Relaxed surfaces of TiSiO4 (Cmmm)

Miller indices refer to the conventional cell with roughly a = 6.2 Å, b = 6.2 Å, c = 2.8 Å. A slab's termination, or an adsorbate's site, needn't be the most stable one. Unless it was free, the lattice is the bulk crystal's, which may come from another functional.

A (010) slab (20 O, 5 Si and 5 Ti atoms), relaxed in r2SCAN:
30
Lattice="2.788 0 0 0 6.2899 0 0 0 29.762" pbc="T T F"
O 1.394 0 7.376
Ti 0 0 8.509
O 0 2.049 8.511
O 0 4.24 8.511
Si 1.394 3.145 8.797
O 1.394 0 9.969
O 1.394 3.145 10.467
Si 1.394 0 11.694
O 0 1.169 11.768
Ti 0 3.145 11.82
O 0 5.121 11.768
O 1.394 3.145 13.085
O 1.394 0 13.561
Ti 0 0 14.881
O 0 2.004 14.881
Si 1.394 3.145 14.881
O 0 4.286 14.881
O 1.394 0 16.201
O 1.394 3.145 16.677
Ti 0 3.145 17.942
O 0 1.169 17.994
O 0 5.121 17.994
Si 1.394 0 18.068
O 1.394 3.145 19.295
O 1.394 0 19.793
Si 1.394 3.145 20.965
Ti 0 0 21.253
O 0 2.049 21.251
O 0 4.24 21.251
O 1.394 0 22.386

A (131) slab (56 O, 14 Si and 14 Ti atoms), relaxed in r2SCAN:
84
Lattice="5.2285 0 0 -0.6351 12.9709 0 0 0 25.3715" pbc="T T F"
O 4.915 3.676 7.197
O 1.775 10.034 7.211
O 0.176 6.492 7.475
O 2.423 2.735 7.666
O 4.623 9.066 7.699
Ti 4.17 2.067 7.769
Ti 1.149 8.215 7.765
O 0.031 0.686 7.995
Si -0.243 5.061 8.05
O 2.446 0 8.162
O 2.622 7.304 8.205
Si 1.786 11.31 8.193
O 3.545 5.176 8.892
O 0.33 11.404 9.001
O 0.85 4.658 9.246
O 3.006 10.971 9.244
Si 1.038 0.206 9.306
Ti 2.252 3.338 9.318
Ti 4.521 9.7 9.287
O 3.949 2.428 9.596
O 0.932 8.726 9.62
Si 3.257 6.717 9.662
O 1.125 1.944 9.916
O 3.373 8.428 10.161
O 4.89 0.239 10.486
O 1.914 6.695 10.668
O 4.499 6.324 10.825
O 1.533 12.801 10.788
Si 4.863 1.927 11.043
Ti 3.19 11.603 11.043
Si 1.885 8.453 11.122
Ti 0.787 5.128 11.155
O 2.335 4.056 11.263
O 4.603 10.528 11.309
O 4.827 3.669 11.583
O 1.86 10.154 11.567
O 3.417 1.93 12.1
O 0.457 8.414 12.158
O 0.703 1.562 12.404
Ti 2.227 0.371 12.542
O 2.956 8.013 12.526
Si 3.364 3.66 12.668
Si 0.432 10.145 12.668
Ti 4.5 6.948 12.793
O 3.136 12.277 12.81
O 0.796 5.757 12.932
O 3.31 5.39 13.236
O 0.407 11.876 13.177
O 1.9 3.65 13.753
O 4.232 10.136 13.769
O 1.489 9.762 14.027
O 4.392 3.263 14.073
Ti 0.711 2.192 14.181
Si 4.207 11.837 14.213
Si 1.864 5.392 14.292
Ti 2.902 8.688 14.293
O 2.228 0.996 14.51
O 4.559 7.489 14.548
O 4.813 0.624 14.668
O 1.837 7.08 14.85
O 2.719 11.862 15.175
O 0.373 5.375 15.42
Si 3.47 0.603 15.674
O 2.778 4.892 15.739
O -0.069 11.564 15.716
Ti 4.475 3.982 16.018
Si 0.461 7.113 16.03
Ti 1.571 10.59 16.049
O 0.648 2.662 16.09
O 3.086 9.319 16.092
O 0.534 8.887 16.334
O 3.182 2.144 16.444
O 4.105 0.015 17.13
Si 4.306 8.981 17.142
O 4.281 7.32 17.174
Si 1.741 2.259 17.286
O 1.467 6.633 17.341
Ti 2.557 5.253 17.566
O 1.469 11.225 17.637
Ti -0.286 12.075 17.57
O 4.304 4.584 17.67
O 1.323 0.827 17.86
O 1.812 3.644 18.138
O 4.317 10.256 18.125
